Relaxed point defects in Cd3S2Te (P3m1)

Each is one defect in a periodic cell, named by the atoms that it adds and removes. Nearby atoms may have rearranged, and its site needn't be the most stable one. Unless it was free, the lattice is the bulk crystal's, which may come from another functional.

One S vacancy (Cd27S17Te9, charge -2), relaxed in r2SCAN+rVV10:
53
Lattice="-12.8618 0 0 -6.4309 -11.1387 0 -6.4309 3.7129 10.5443" pbc="T T T"
Cd -8.623 -0.016 0.042
Cd -4.236 -0.019 0.04
Cd -19.29 -10.661 0.865
S -12.863 -7.544 2.487
S -17.068 -7.38 2.507
S -8.66 -7.381 2.508
S -14.985 -3.788 2.472
S -10.733 -3.787 2.473
S -6.429 -3.653 2.528
S -8.745 -0.121 2.558
S -4.121 -0.12 2.557
Cd -19.293 -8.773 2.872
Cd -15.025 -8.785 3.232
Cd -10.705 -8.786 3.231
Cd -12.86 -5.055 3.205
Cd -17.138 -4.926 3.223
Cd -8.579 -4.926 3.223
Cd -14.272 -1.357 3.218
Cd -11.443 -1.354 3.217
Cd -6.431 -1.117 3.214
S -19.292 -8.702 5.534
S -14.995 -1.243 5.726
S -10.729 -1.243 5.728
S -14.999 -8.664 5.799
S -10.723 -8.667 5.798
S -12.858 -4.963 5.774
S -17.162 -4.945 5.783
S -8.555 -4.944 5.783
S -6.431 -1.123 5.798
Cd -19.289 -6.268 6.455
Cd -17.159 -2.44 6.457
Cd -8.564 -2.44 6.459
Cd -14.965 1.234 6.465
Cd -10.756 1.236 6.467
Cd -15.015 -6.187 6.587
Cd -10.7 -6.188 6.582
Cd -12.862 -2.472 6.55
Cd -6.43 1.315 6.757
Te -19.292 -6.277 9.304
Te -21.394 -2.429 9.288
Te -17.198 -2.421 9.286
Te -14.999 1.222 9.298
Te -10.705 1.218 9.298
Te -23.665 -6.235 9.397
Te -14.92 -6.227 9.402
Te -12.863 -2.511 9.379
Te -19.287 1.673 9.595
Cd -19.292 -3.782 10.496
Cd -23.499 -3.735 10.523
Cd -15.093 -3.727 10.524
Cd -12.851 -0.006 10.542
Cd -21.318 0.057 10.491
Cd -17.246 0.066 10.492

One S vacancy (Cd27S17Te9, charge -1, atomic moments summing to 0.5 μB), loosely relaxed in r2SCAN+rVV10:
53
Lattice="-12.8618 0 0 -6.4309 -11.1387 0 -6.4309 3.7129 10.5443" pbc="T T T"
Cd -6.425 -3.725 0.013
Cd -12.861 0.198 0.981
S -12.861 -7.489 2.477
S -17.094 -7.386 2.505
S -8.626 -7.388 2.506
S -14.976 -3.737 2.475
S -10.746 -3.732 2.476
S -6.43 -3.683 2.547
S -8.702 -0.067 2.53
S -4.158 -0.068 2.531
Cd -19.288 -8.802 2.912
Cd -14.596 -1.203 3.069
Cd -11.117 -1.201 3.072
Cd -12.861 -5.004 3.248
Cd -6.429 -1.166 3.237
Cd -15.014 -8.713 3.263
Cd -10.707 -8.715 3.262
Cd -17.116 -4.935 3.252
Cd -8.604 -4.935 3.253
S -19.293 -8.701 5.542
S -14.959 -1.22 5.637
S -10.767 -1.219 5.639
S -14.995 -8.66 5.822
S -10.727 -8.66 5.821
S -17.122 -4.962 5.81
S -12.862 -4.97 5.809
S -8.6 -4.96 5.809
S -6.432 -1.152 5.8
Cd -19.293 -6.255 6.426
Cd -17.123 -2.442 6.429
Cd -8.601 -2.441 6.431
Cd -12.863 -2.47 6.517
Cd -14.968 1.236 6.466
Cd -10.755 1.239 6.468
Cd -14.988 -6.203 6.685
Cd -10.732 -6.203 6.681
Cd -6.429 1.288 6.748
Te -19.29 -6.238 9.275
Te -21.424 -2.46 9.262
Te -17.161 -2.457 9.261
Te -12.858 -2.491 9.34
Te -14.996 1.218 9.291
Te -10.718 1.217 9.293
Te -23.75 -6.297 9.514
Te -14.833 -6.29 9.521
Te -19.288 1.578 9.575
Cd -23.53 -3.743 10.519
Cd -19.291 -3.748 10.487
Cd -15.051 -3.733 10.519
Cd -21.362 0.011 10.481
Cd -17.211 0.015 10.48
Cd -15.027 3.705 10.53
Cd -10.693 3.703 10.533

One Te vacancy (Cd27S18Te8, charge +2), relaxed in r2SCAN+rVV10:
53
Lattice="-12.8618 0 0 -6.4309 -11.1387 0 -6.4309 3.7129 10.5443" pbc="T T T"
Cd -19.248 -11.104 0.09
Cd -15.052 -11.102 0.093
Cd -17.147 -7.482 0.082
Cd -10.72 -10.763 0.172
Cd -14.659 -3.913 0.168
Cd -6.78 -3.91 0.168
S -12.838 -7.422 2.454
S -8.591 -7.423 2.455
S -10.717 -3.736 2.454
S -17.145 -7.458 2.573
S -15.008 -3.718 2.586
S -6.425 -3.719 2.586
S -12.837 0.007 2.58
S -8.594 0.007 2.582
S -4.286 -0.021 2.589
Cd -19.348 -8.636 3.232
Cd -14.94 -8.635 3.234
Cd -10.715 -1.315 3.243
Cd -10.715 -8.639 3.277
Cd -17.147 -4.999 3.26
Cd -12.823 -4.981 3.278
Cd -8.609 -4.981 3.276
Cd -14.967 -1.232 3.263
Cd -6.463 -1.234 3.263
S -19.306 -8.656 5.792
S -14.986 -8.654 5.793
S -10.716 -8.663 5.806
S -12.858 -4.954 5.809
S -8.578 -4.956 5.807
S -17.149 -4.936 5.79
S -10.716 -1.259 5.803
S -15.016 -1.246 5.793
S -6.418 -1.247 5.793
Cd -10.714 1.235 5.99
Cd -19.273 -6.167 6.488
Cd -15.025 -6.164 6.488
Cd -10.718 -6.195 6.536
Cd -17.147 -2.479 6.548
Cd -12.895 -2.477 6.497
Cd -8.538 -2.48 6.496
Cd -15.017 1.203 6.494
Cd -6.413 1.202 6.493
Te -19.317 -6.283 9.311
Te -14.982 -6.281 9.309
Te -23.581 -6.188 9.342
Te -21.521 -2.46 9.317
Te -17.146 -2.461 9.344
Te -12.774 -2.458 9.318
Te -19.363 1.321 9.315
Te -14.939 1.324 9.316
Cd -19.317 -3.743 10.46
Cd -14.976 -3.742 10.462
Cd -17.151 0.059 10.458

One Te vacancy (Cd27S18Te8, charge -2), relaxed in r2SCAN+rVV10:
53
Lattice="-12.8618 0 0 -6.4309 -11.1387 0 -6.4309 3.7129 10.5443" pbc="T T T"
Cd -5.714 -3.461 0.024
Cd -2.865 -3.46 0.014
S -4.289 -0.022 2.305
S -17.147 -7.417 2.495
S -12.809 -7.409 2.502
S -8.622 -7.413 2.503
S -15.011 -3.692 2.533
S -10.717 -3.666 2.52
S -6.428 -3.693 2.54
S -12.879 0.002 2.524
S -8.56 0.003 2.525
Cd -10.716 -8.812 3.235
Cd -19.317 -8.648 3.222
Cd -14.974 -8.646 3.22
Cd -12.874 -4.925 3.232
Cd -8.562 -4.93 3.236
Cd -15.11 -1.193 3.249
Cd -6.33 -1.192 3.249
Cd -17.148 -4.933 3.288
Cd -10.72 -1.188 3.315
S -19.359 -8.6 5.745
S -14.929 -8.6 5.743
S -10.716 -8.669 5.82
S -17.148 -4.965 5.837
S -12.839 -4.884 5.805
S -8.594 -4.887 5.808
S -14.994 -1.204 5.812
S -6.438 -1.204 5.813
S -10.715 -1.098 5.861
Cd -10.718 -6.177 6.523
Cd -17.147 -2.471 6.51
Cd -19.346 -6.173 6.627
Cd -14.946 -6.171 6.626
Cd -12.821 -2.412 6.61
Cd -8.611 -2.414 6.606
Cd -14.984 1.275 6.625
Cd -6.444 1.275 6.629
Cd -10.707 1.425 6.814
Te -17.14 -2.457 9.336
Cd -10.725 2.543 9.304
Te -19.11 -6.354 9.432
Te -15.195 -6.356 9.429
Te -23.585 -6.268 9.358
Te -21.436 -2.337 9.438
Te -12.853 -2.337 9.441
Te -19.541 1.103 9.469
Te -14.753 1.11 9.466
Cd -19.278 -3.789 10.512
Cd -15.004 -3.796 10.513
Cd -10.711 -3.745 10.489
Cd -17.145 0.064 10.515
Cd -14.947 3.66 10.529
Cd -6.497 3.656 10.528

One Cd vacancy (Cd26S18Te9, charge -2), relaxed in r2SCAN+rVV10:
53
Lattice="-12.8618 0 0 -6.4309 -11.1387 0 -6.4309 3.7129 10.5443" pbc="T T T"
Cd -6.429 -3.743 0.009
S -12.865 0 2.299
S -17.155 -7.437 2.488
S -12.864 -7.425 2.503
S -8.576 -7.435 2.49
S -15.002 -3.702 2.487
S -10.73 -3.703 2.485
S -6.434 -3.708 2.54
S -8.587 -0.002 2.489
S -4.283 -0.003 2.49
Cd -19.297 -8.789 3.185
Cd -17.122 -4.97 3.217
Cd -8.608 -4.966 3.217
Cd -14.902 -1.181 3.189
Cd -10.828 -1.181 3.187
Cd -6.435 -1.207 3.239
Cd -15.016 -8.674 3.266
Cd -10.713 -8.675 3.266
Cd -12.865 -4.943 3.27
S -19.296 -8.659 5.753
S -14.995 -8.654 5.805
S -10.734 -8.654 5.805
S -12.866 -4.971 5.811
S -17.148 -4.948 5.772
S -8.585 -4.947 5.773
S -15.01 -1.239 5.758
S -10.721 -1.239 5.757
S -6.435 -1.207 5.795
Cd -19.297 -6.186 6.514
Cd -17.157 -2.474 6.529
Cd -12.865 -2.494 6.539
Cd -8.573 -2.474 6.531
Cd -15.019 1.242 6.533
Cd -10.71 1.241 6.533
Cd -15.043 -6.178 6.717
Cd -10.689 -6.178 6.719
Cd -6.434 1.223 6.763
Te -19.303 -6.204 9.331
Te -17.138 -2.445 9.347
Te -15 1.221 9.349
Te -12.865 -2.506 9.358
Te -21.453 -2.441 9.351
Te -10.723 1.225 9.351
Te -23.853 -6.367 9.466
Te -14.752 -6.359 9.464
Te -19.292 1.661 9.502
Cd -21.545 -7.378 10.476
Cd -17.058 -7.372 10.477
Cd -23.558 -3.868 10.475
Cd -15.03 -3.862 10.478
Cd -19.295 -3.713 10.512
Cd -21.286 0.09 10.474
Cd -17.299 0.085 10.47

One interstitial S atom (Cd27S19Te9, charge -2), relaxed in r2SCAN+rVV10:
55
Lattice="-12.8618 0 0 -6.4309 -11.1387 0 -6.4309 3.7129 10.5443" pbc="T T T"
Cd -12.871 -7.412 0.076
Cd -8.565 -7.411 0.079
Cd -10.718 -3.71 0.082
S -17.148 -7.152 2.325
S -13.09 -0.126 2.322
S -8.34 -0.128 2.328
S -14.979 -3.724 2.481
S -6.455 -3.726 2.478
S -4.285 0.032 2.474
S -12.887 -7.437 2.572
S -8.548 -7.437 2.574
S -10.717 -3.667 2.575
Cd -10.717 -8.657 3.233
Cd -12.851 -4.952 3.234
Cd -8.582 -4.952 3.233
Cd -17.148 -4.861 3.207
Cd -15.077 -1.277 3.195
Cd -6.352 -1.281 3.196
Cd -19.224 -8.701 3.29
Cd -15.069 -8.696 3.295
Cd -10.713 -1.148 3.29
S -10.714 1.246 3.972
S -10.718 -8.645 5.763
S -12.852 -4.953 5.763
S -8.585 -4.955 5.762
S -17.15 -4.911 5.758
S -15.041 -1.253 5.75
S -6.391 -1.256 5.751
S -19.492 -8.553 5.926
S -14.801 -8.55 5.932
S -10.716 -1.467 5.923
Cd -10.711 1.228 6.441
Cd -10.719 -6.185 6.541
Cd -19.306 -6.136 6.515
Cd -14.994 -6.132 6.518
Cd -12.909 -2.51 6.512
Cd -8.524 -2.513 6.51
Cd -15.064 1.219 6.511
Cd -6.368 1.216 6.512
Cd -17.145 -2.477 6.566
Te -23.578 -6.21 9.34
Te -19.256 -6.115 9.312
Te -15.034 -6.113 9.313
Te -21.383 -2.467 9.307
Te -12.916 -2.471 9.309
Te -19.267 1.161 9.309
Te -15.032 1.158 9.309
Te -10.719 1.259 9.266
Te -17.147 -2.47 9.392
Cd -10.716 -3.672 10.426
Cd -14.93 3.656 10.421
Cd -6.498 3.659 10.416
Cd -17.145 -7.42 10.505
Cd -12.837 0 10.511
Cd -8.6 0.004 10.515

One interstitial Te atom (Cd27S18Te10, charge -2), loosely relaxed in r2SCAN+rVV10:
55
Lattice="-12.8618 0 0 -6.4309 -11.1387 0 -6.4309 3.7129 10.5443" pbc="T T T"
Cd -4.345 -7.405 0.05
Cd -2.181 -3.56 0.005
Cd -8.463 -0.031 0.003
Cd -12.787 -7.464 0.236
Cd -3.832 -0.034 0.184
S -1.67 0.42 1.44
S -8.675 -7.391 2.509
S -10.622 -3.841 2.479
S -6.456 -3.721 2.471
S -14.963 -3.628 2.535
S -8.508 -0.067 2.512
S -17.127 -7.316 2.562
S -12.88 -7.439 2.724
S -4.552 -0.073 2.758
Cd -15.077 -8.757 3.231
Cd -12.839 -4.916 3.189
Cd -17.127 -4.838 3.174
Cd -10.734 -8.771 3.325
Cd -8.503 -5.008 3.323
Cd -15.026 -1.139 3.339
Cd -19.36 -8.288 3.431
Cd -6.532 -1.352 3.438
Cd -10.279 -1.592 3.516
Te -12.267 0.219 3.801
S -15.029 -8.759 5.747
S -17.172 -4.867 5.689
S -12.734 -4.916 5.706
S -10.708 -8.666 5.871
S -8.471 -5.007 5.866
S -14.995 -1.261 5.913
S -19.374 -8.325 6.038
Cd -14.955 -6.193 6.045
S -6.397 -1.333 5.963
S -10.416 -1.598 6.105
Cd -10.864 1.079 6.18
Cd -6.436 1.185 6.51
Cd -14.927 1.272 6.501
Cd -10.65 -6.185 6.571
Cd -12.775 -2.477 6.558
Cd -17.073 -2.499 6.659
Cd -19.171 -5.989 6.873
Cd -8.345 -2.691 6.908
Te -15.08 -6.014 8.734
Te -10.649 1.367 9.159
Te -19.231 1.202 9.313
Te -14.936 1.237 9.324
Te -23.484 -6.164 9.396
Te -12.883 -2.419 9.4
Te -17.131 -2.509 9.467
Te -19.053 -6.223 9.656
Te -21.358 -2.47 9.665
Cd -13.011 -7.314 10.083
Cd -14.95 -3.907 10.524
Cd -17.059 0.015 10.517
Cd -12.691 0.115 10.498

Cd in place of one S atom (Cd28S17Te9, charge +2), relaxed in r2SCAN+rVV10:
54
Lattice="-12.8618 0 0 -6.4309 -11.1387 0 -6.4309 3.7129 10.5443" pbc="T T T"
Cd -17.119 -7.392 0.033
Cd -12.856 -7.387 0.02
Cd -8.601 -7.393 0.03
Cd -14.914 -3.767 0.04
Cd -10.801 -3.766 0.04
Cd -6.427 -3.747 0.016
Cd -12.864 -0.012 0.042
Cd -8.641 -0.003 0.009
Cd -4.223 -0.01 0.006
S -12.86 -7.439 2.52
S -14.994 -3.73 2.538
S -10.728 -3.73 2.538
S -6.43 -3.697 2.524
S -8.57 -0.011 2.516
S -4.294 -0.013 2.514
S -17.142 -7.42 2.568
S -8.581 -7.42 2.566
S -12.862 -0.011 2.576
Cd -19.292 -8.666 2.872
Cd -14.985 -8.697 3.226
Cd -10.736 -8.699 3.224
Cd -17.159 -4.921 3.227
Cd -8.562 -4.921 3.227
Cd -15.037 -1.262 3.221
Cd -10.687 -1.262 3.223
Cd -12.86 -4.978 3.28
Cd -6.431 -1.236 3.255
S -14.973 -8.633 5.771
S -10.751 -8.634 5.769
S -12.863 -4.958 5.808
S -17.098 -4.911 5.772
S -8.628 -4.913 5.772
S -14.993 -1.289 5.762
S -10.734 -1.288 5.764
S -6.434 -1.22 5.791
Cd -8.571 -2.452 6.518
Cd -17.159 -2.449 6.515
Cd -6.431 1.242 6.53
Cd -14.984 -6.178 6.585
Cd -10.743 -6.179 6.586
Cd -19.294 -5.736 6.602
Cd -12.863 -2.514 6.579
Cd -15.31 1.053 6.562
Cd -10.422 1.059 6.556
Cd -12.862 2.481 7.299
Te -21.424 -2.483 9.321
Te -17.157 -2.479 9.317
Te -19.289 1.264 9.335
Te -23.604 -6.157 9.377
Te -19.293 -6.219 9.361
Te -14.986 -6.158 9.376
Te -12.861 -2.487 9.372
Te -15.031 1.213 9.362
Te -10.685 1.207 9.36

Cd in place of one S atom (Cd28S17Te9, charge -2), loosely relaxed in r2SCAN+rVV10:
54
Lattice="-12.8618 0 0 -6.4309 -11.1387 0 -6.4309 3.7129 10.5443" pbc="T T T"
Cd -10.97 -11.009 0.036
Cd -17.261 -7.657 0.022
Cd -12.749 -7.396 0.026
Cd -8.484 -7.429 0.018
Cd -10.68 -3.65 0.008
Cd -8.899 -0.047 0.038
Cd -1.059 -0.451 0.164
Cd -12.584 0.186 2.428
S -12.76 -7.406 2.545
S -8.545 -7.364 2.527
S -16.925 -7.25 2.494
S -14.946 -3.859 2.516
S -10.646 -3.69 2.517
S -6.456 -3.722 2.494
S -8.479 -0.012 2.531
S -4.335 0.069 2.547
Cd -14.927 -1.283 2.718
Cd -14.919 -8.669 3.202
Cd -19.092 -8.465 3.207
Cd -6.389 -1.268 3.232
Cd -10.63 -8.61 3.304
Cd -8.601 -4.961 3.313
Cd -17.151 -4.862 3.253
Cd -12.742 -4.936 3.277
Cd -10.638 -1.224 3.487
S -14.9 -1.176 5.444
S -14.954 -8.658 5.756
S -19.207 -8.57 5.839
S -10.661 -8.636 5.85
S -17.17 -4.865 5.787
S -12.787 -4.935 5.824
S -6.347 -1.28 5.772
S -8.618 -4.993 5.878
S -10.526 -1.239 6.039
Cd -14.99 -6.153 6.383
Cd -12.82 -2.395 6.378
Cd -14.91 1.213 6.415
Cd -16.961 -2.372 6.469
Cd -6.381 1.207 6.456
Cd -19.269 -6.133 6.596
Cd -10.67 1.273 6.584
Cd -8.411 -2.542 6.659
Cd -10.73 -6.217 6.85
Te -15.306 -6.069 9.159
Te -19.321 1.106 9.245
Te -12.818 -2.478 9.251
Te -17.076 -2.426 9.312
Te -14.956 1.244 9.259
Te -19.6 -6.156 9.39
Te -21.49 -2.674 9.439
Te -10.649 1.317 9.442
Te -24.153 -6.489 9.652
Cd -21.429 -0.175 10.542
Cd -12.822 -0.022 10.513

Cd in place of one S atom (Cd28S17Te9, charge -4), relaxed in r2SCAN+rVV10:
54
Lattice="-12.8618 0 0 -6.4309 -11.1387 0 -6.4309 3.7129 10.5443" pbc="T T T"
Cd -6.419 -3.733 0.02
Cd -12.852 -7.298 0.132
Cd -12.859 -0.403 1.09
S -17.143 -7.417 2.486
S -8.607 -7.394 2.473
S -15.05 -3.896 2.474
S -10.681 -3.913 2.467
S -6.429 -3.74 2.543
S -8.426 0.064 2.472
S -4.478 0.095 2.462
S -12.876 -7.403 2.632
Cd -15.089 -1.234 2.613
Cd -10.676 -1.265 2.682
Cd -19.317 -8.655 3.226
Cd -15.044 -8.656 3.293
Cd -10.7 -8.632 3.293
Cd -17.152 -5.015 3.282
Cd -8.568 -4.999 3.293
Cd -12.87 -4.919 3.335
Cd -6.439 -1.271 3.278
Cd -12.887 -0.075 3.88
S -14.968 -1.187 5.6
S -10.714 -1.201 5.619
S -15.021 -8.637 5.837
S -10.696 -8.636 5.837
S -17.1 -4.891 5.825
S -8.617 -4.896 5.836
S -6.421 -1.24 5.812
S -12.858 -4.938 5.878
S -19.288 -8.377 5.956
Cd -14.911 1.266 6.445
Cd -10.806 1.258 6.437
Cd -17.058 -2.391 6.451
Cd -12.847 -2.42 6.458
Cd -8.633 -2.399 6.48
Cd -19.286 -5.955 6.621
Cd -6.427 1.229 6.551
Cd -15.015 -6.167 6.731
Cd -10.708 -6.171 6.744
Te -21.452 -2.513 9.319
Te -17.129 -2.517 9.295
Te -12.855 -2.481 9.313
Te -14.989 1.229 9.321
Te -10.722 1.239 9.316
Te -19.297 -6.052 9.416
Te -19.287 1.36 9.354
Te -23.843 -6.393 9.544
Te -14.752 -6.377 9.524
Cd -21.465 -7.384 10.49
Cd -17.118 -7.37 10.481
Cd -23.58 -3.847 10.498
Cd -15 -3.834 10.485
Cd -21.38 -0.013 10.497
Cd -17.195 -0.025 10.49

Cd in place of one S atom (Cd28S17Te9, charge -1, atomic moments summing to 0.5 μB), relaxed in r2SCAN+rVV10:
54
Lattice="-12.8618 0 0 -6.4309 -11.1387 0 -6.4309 3.7129 10.5443" pbc="T T T"
Cd -10.956 -11.014 0.03
Cd -8.476 -7.402 0.035
Cd -10.65 -3.659 0.028
Cd -8.877 -0.02 0
Cd -1.1 -0.576 0.13
Cd -12.548 0.228 2.345
S -12.752 -7.388 2.521
S -16.965 -7.271 2.485
S -14.942 -3.833 2.503
S -6.454 -3.719 2.51
S -10.66 -3.649 2.543
S -8.431 0.033 2.495
S -4.331 0.087 2.543
S -8.487 -7.391 2.551
Cd -14.935 -1.252 2.742
Cd -14.914 -8.633 3.207
Cd -17.134 -4.86 3.237
Cd -6.371 -1.26 3.231
Cd -10.628 -8.598 3.299
Cd -8.604 -4.959 3.304
Cd -12.761 -4.935 3.289
Cd -19.062 -8.439 3.369
Cd -10.517 -1.179 3.435
S -14.915 -1.2 5.464
S -14.968 -8.654 5.756
S -10.672 -8.633 5.842
S -17.176 -4.883 5.772
S -12.817 -4.942 5.832
S -6.377 -1.281 5.769
S -19.23 -8.585 5.908
S -8.65 -4.997 5.864
S -10.607 -1.239 5.966
Cd -15.012 -6.161 6.423
Cd -14.952 1.186 6.442
Cd -6.391 1.213 6.436
Cd -16.997 -2.394 6.462
Cd -12.871 -2.429 6.458
Cd -19.294 -6.106 6.593
Cd -8.472 -2.532 6.607
Cd -10.665 1.261 6.605
Cd -10.766 -6.221 6.844
Te -15.27 -6.066 9.2
Te -19.295 1.044 9.221
Te -12.795 -2.46 9.292
Te -17.06 -2.422 9.31
Te -14.941 1.245 9.276
Te -19.567 -6.158 9.38
Te -21.492 -2.682 9.392
Te -10.628 1.311 9.444
Te -24.159 -6.511 9.652
Cd -23.661 -3.968 10.537
Cd -19.179 -3.678 10.542
Cd -21.419 -0.206 10.527
Cd -12.808 0.003 10.53

Cd in place of one S atom (Cd28S17Te9, charge -3, atomic moments summing to 0.5 μB), loosely relaxed in r2SCAN+rVV10:
54
Lattice="-12.8618 0 0 -6.4309 -11.1387 0 -6.4309 3.7129 10.5443" pbc="T T T"
Cd -6.421 -3.744 0.014
Cd -12.857 -7.286 0.125
Cd -12.889 -0.299 1.046
S -15.035 -3.927 2.431
S -10.7 -3.902 2.434
S -17.11 -7.376 2.483
S -8.603 -7.377 2.486
S -6.437 -3.723 2.538
S -8.506 0.018 2.464
S -4.369 0.019 2.466
S -12.858 -7.443 2.625
Cd -15.04 -1.37 2.749
Cd -10.681 -1.357 2.821
Cd -6.435 -1.245 3.246
Cd -15.041 -8.668 3.287
Cd -10.675 -8.669 3.284
Cd -19.278 -8.572 3.256
Cd -17.169 -4.982 3.302
Cd -12.866 -4.96 3.337
Cd -8.569 -4.981 3.302
Cd -12.881 0.005 3.899
S -14.97 -1.163 5.57
S -10.73 -1.178 5.596
S -15.017 -8.641 5.831
S -10.705 -8.64 5.83
S -17.087 -4.885 5.841
S -8.644 -4.892 5.843
S -6.427 -1.221 5.782
S -12.862 -4.941 5.878
S -19.294 -8.341 5.971
Cd -17.075 -2.376 6.436
Cd -12.86 -2.421 6.441
Cd -8.627 -2.39 6.45
Cd -10.812 1.298 6.446
Cd -14.915 1.301 6.452
Cd -19.294 -5.917 6.638
Cd -6.429 1.232 6.569
Cd -15.005 -6.185 6.734
Cd -10.727 -6.19 6.748
Te -21.456 -2.54 9.282
Te -17.124 -2.542 9.274
Te -12.854 -2.483 9.292
Te -14.99 1.215 9.312
Te -10.726 1.23 9.311
Te -19.302 -6.051 9.436
Te -19.289 1.377 9.374
Te -23.838 -6.393 9.573
Te -14.768 -6.374 9.555
Cd -17.2 -0.051 10.443
Cd -8.521 -0.046 10.442
Cd -21.461 -7.405 10.467
Cd -17.135 -7.389 10.47
Cd -23.585 -3.831 10.5
Cd -14.988 -3.816 10.503

Cd in place of one Te atom (Cd28S18Te8, charge +4), relaxed in r2SCAN+rVV10:
54
Lattice="-12.8618 0 0 -6.4309 -11.1387 0 -6.4309 3.7129 10.5443" pbc="T T T"
Cd -15.058 -11.015 0.122
Cd -10.914 -10.726 0.119
Cd -17.159 -7.646 0.072
Cd -12.488 -7.312 0.159
Cd -14.594 -4.038 0.191
Cd -12.969 -0.045 0.171
Cd -6.82 -3.93 0.279
S -17.143 -7.456 2.549
S -8.606 -7.419 2.476
S -10.698 -3.651 2.485
S -4.314 -0.008 2.528
S -12.798 -7.354 2.6
S -15.023 -3.741 2.576
S -8.579 0.05 2.613
S -6.43 -3.731 2.666
S -12.877 0.027 2.653
Cd -10.715 -1.213 3.133
Cd -19.345 -8.599 3.239
Cd -14.937 -8.592 3.233
Cd -15.03 -1.251 3.215
Cd -10.691 -8.678 3.341
Cd -17.144 -5.018 3.281
Cd -8.636 -4.979 3.267
Cd -12.803 -4.879 3.31
Cd -6.448 -1.224 3.253
S -19.342 -8.588 5.801
S -14.943 -8.595 5.791
S -8.613 -4.993 5.794
S -17.146 -4.924 5.807
S -12.84 -4.921 5.836
S -15.078 -1.202 5.752
S -6.405 -1.203 5.785
S -10.714 -8.664 5.851
S -10.727 -1.142 5.879
Cd -10.713 1.439 5.927
Cd -8.431 -2.552 6.321
Cd -13.038 -2.482 6.408
Cd -19.269 -6.122 6.513
Cd -15.008 -6.113 6.481
Cd -17.171 -2.487 6.518
Cd -15.022 1.224 6.508
Cd -6.412 1.234 6.524
Cd -10.732 -6.206 6.57
Cd -10.642 -1.164 8.412
Te -15.083 -6.375 9.299
Te -19.449 -5.959 9.337
Te -21.38 -2.669 9.293
Te -12.874 -2.513 9.348
Te -17.012 -2.253 9.32
Te -19.358 1.257 9.345
Te -14.731 1.427 9.32
Te -23.712 -6.333 9.366
Cd -15.215 -3.924 10.542
Cd -17.006 0.272 10.493
